Relaxed structures: P21/c MoO2(010) on P63/mmc Zr3Al3C5(0001)

1 cell of MoO2(010) on 3 of Zr3Al3C5(0001), with [101] along [1-100]; the film is strained by +5.0% and +2.7% in the plane and −4.6% along its normal. The learned potential PET-MAD placed the film on the substrate, for up to three pairs of terminations. DFT then relaxed up to 6 Å on each side of the interface, with the rest of the substrate held and the rest of the film rigid, and the same atoms of each slab alone.

The interface (9 Al, 15 C, 10 Mo, 20 O and 9 Zr atoms), relaxed in r2SCAN+rVV10:
63
Lattice="0 5.7924 0 -5.0164 -2.8962 0 0 0 38.4" pbc="T T F"
Al -3.348 -0.002 6.545
Al -0.003 -0.002 6.545
Al -1.675 2.894 6.545
C -1.675 0.963 6.747
C -3.348 3.859 6.747
C -0.003 3.859 6.747
Al -3.343 -1.93 8.712
Al -5.015 0.966 8.712
Al -1.671 0.966 8.712
C -5.015 -2.895 9.593
C -3.343 0.001 9.593
C -1.671 2.897 9.593
Zr -1.672 -0.965 11.018
Zr -3.344 1.931 11.018
Zr 0 1.931 11.018
C -3.344 -1.931 12.271
C -1.672 0.965 12.271
C 0 3.862 12.271
Zr -3.343 -0.004 13.676
Zr -0.002 0.004 13.664
Zr -1.665 2.898 13.668
C -5.014 -0.966 15.042
C -3.344 1.935 15.045
C -1.669 4.825 15.04
Zr -3.339 3.848 16.331
Zr -0.006 3.883 16.341
Zr -1.673 0.968 16.35
C -5.007 2.897 17.739
C -1.689 2.9 17.806
C -3.322 -0.006 17.947
Al -0.032 1.907 18.538
Al -3.366 1.964 18.657
Al -1.602 4.8 18.658
O -0.243 1.796 20.265
O -0.978 4.716 20.317
Mo -4.586 0.608 21.263
Mo -4.727 -2.719 21.379
O -3.592 -1.142 22.129
O -3.479 1.887 22.294
O -0.966 3.298 22.534
O -1.152 0.327 22.627
Mo -2.175 4.524 23.545
Mo -1.997 1.99 23.653
O -3.04 0.412 24.52
O -3.207 3.201 24.644
O -0.714 4.666 24.852
O -0.52 1.856 24.957
Mo -4.692 -2.709 25.948
Mo -4.512 0.545 25.858
O -3.665 -1.118 26.885
O -3.5 1.855 26.976
O -0.972 3.312 27.175
O -1.158 0.322 27.299
Mo -2.032 1.998 28.231
Mo -2.164 4.531 28.171
O -3.015 0.422 29.241
O -3.193 3.208 29.331
O -0.721 4.646 29.588
O -0.622 1.864 29.674
Mo -4.462 0.429 30.426
Mo -4.61 3.1 30.555
O -4.018 -1.102 31.511
O -4.479 1.717 31.854

The strained slab of P21/c MoO2(010) alone (10 Mo and 20 O atoms), relaxed in r2SCAN+rVV10:
30
Lattice="0 5.7924 0 -5.0164 -2.8962 0 0 0 25.6" pbc="T T F"
O -4.599 1.91 6.864
O -0.336 1.838 7.312
Mo -4.582 0.496 8.108
Mo -4.741 -2.593 8.274
O -3.519 -1.151 8.943
O -3.485 1.906 9.139
O -0.955 3.322 9.408
O -1.165 0.319 9.468
Mo -2.024 2.005 10.516
Mo -2.135 4.52 10.475
O -3.033 0.4 11.392
O -3.211 3.212 11.536
O -0.53 1.856 11.831
O -0.704 4.663 11.756
Mo -4.688 -2.707 12.842
Mo -4.508 0.548 12.752
O -3.661 -1.115 13.778
O -3.496 1.858 13.869
O -0.968 3.315 14.068
O -1.154 0.325 14.192
Mo -2.027 2.001 15.124
Mo -2.159 4.534 15.064
O -3.011 0.425 16.134
O -3.188 3.211 16.225
O -0.716 4.649 16.482
O -0.617 1.866 16.567
Mo -4.457 0.432 17.319
Mo -4.605 3.103 17.449
O -4.013 -1.099 18.405
O -4.475 1.72 18.747

The interface (9 Al, 15 C, 10 Mo, 20 O and 9 Zr atoms), relaxed in r2SCAN+rVV10:
63
Lattice="0 5.7924 0 -5.0164 -2.8962 0 0 0 40.32" pbc="T T F"
Al -5.016 -0.964 7.369
Al -1.671 -0.964 7.369
Al -3.344 1.932 7.369
C -3.343 -0.001 7.806
C -5.015 2.896 7.806
C -1.671 2.896 7.806
Zr -3.346 -1.931 9.588
Zr -1.674 0.966 9.588
Zr -0.002 3.862 9.588
C -3.345 1.929 10.797
C -0.001 1.929 10.797
C -1.673 4.826 10.797
Zr -3.344 0 12.196
Zr 0 0 12.196
Zr -1.672 2.896 12.196
C -3.344 -1.931 13.58
C -1.672 0.965 13.58
C 0 3.862 13.58
Zr -5.002 -0.956 14.848
Zr -3.358 1.935 14.845
Zr -1.67 4.818 14.845
C -3.327 0.016 16.34
C -0.013 0.009 16.332
C -1.659 2.871 16.396
Al -1.667 0.945 17.004
Al -3.362 -1.921 17.174
Al -4.981 1.001 17.22
C -3.331 3.835 19.095
C -4.996 0.984 19.179
Al -1.644 2.967 19.41
Al -3.575 -0.185 19.781
Al -4.778 2.781 19.913
C -1.58 1.113 20.351
O -3.897 2.506 21.504
O -3.515 -0.47 21.562
Mo -2.415 1.211 22.04
Mo -2.84 3.788 22.59
O -1.602 -0.478 23.125
O -1.448 2.557 23.226
O -4.017 1.031 23.701
O -4.159 -1.921 23.841
Mo -0.228 5.142 24.658
Mo -0.07 2.684 24.752
O -1.153 1.08 25.589
O -1.346 3.866 25.712
O -3.845 2.423 25.999
O -3.653 -0.373 26.105
Mo -2.597 1.204 26.967
Mo -2.777 3.741 27.057
O -1.75 -0.46 27.993
O -1.585 2.513 28.084
O -4.073 1.074 28.283
O -4.259 -1.915 28.407
Mo -0.117 2.656 29.339
Mo -0.249 5.189 29.279
O -1.1 1.081 30.349
O -1.278 3.866 30.439
O -3.822 2.409 30.696
O -3.723 -0.374 30.782
Mo -2.546 1.087 31.534
Mo -2.695 3.758 31.663
O -2.102 -0.444 32.619
O -2.564 2.376 32.962
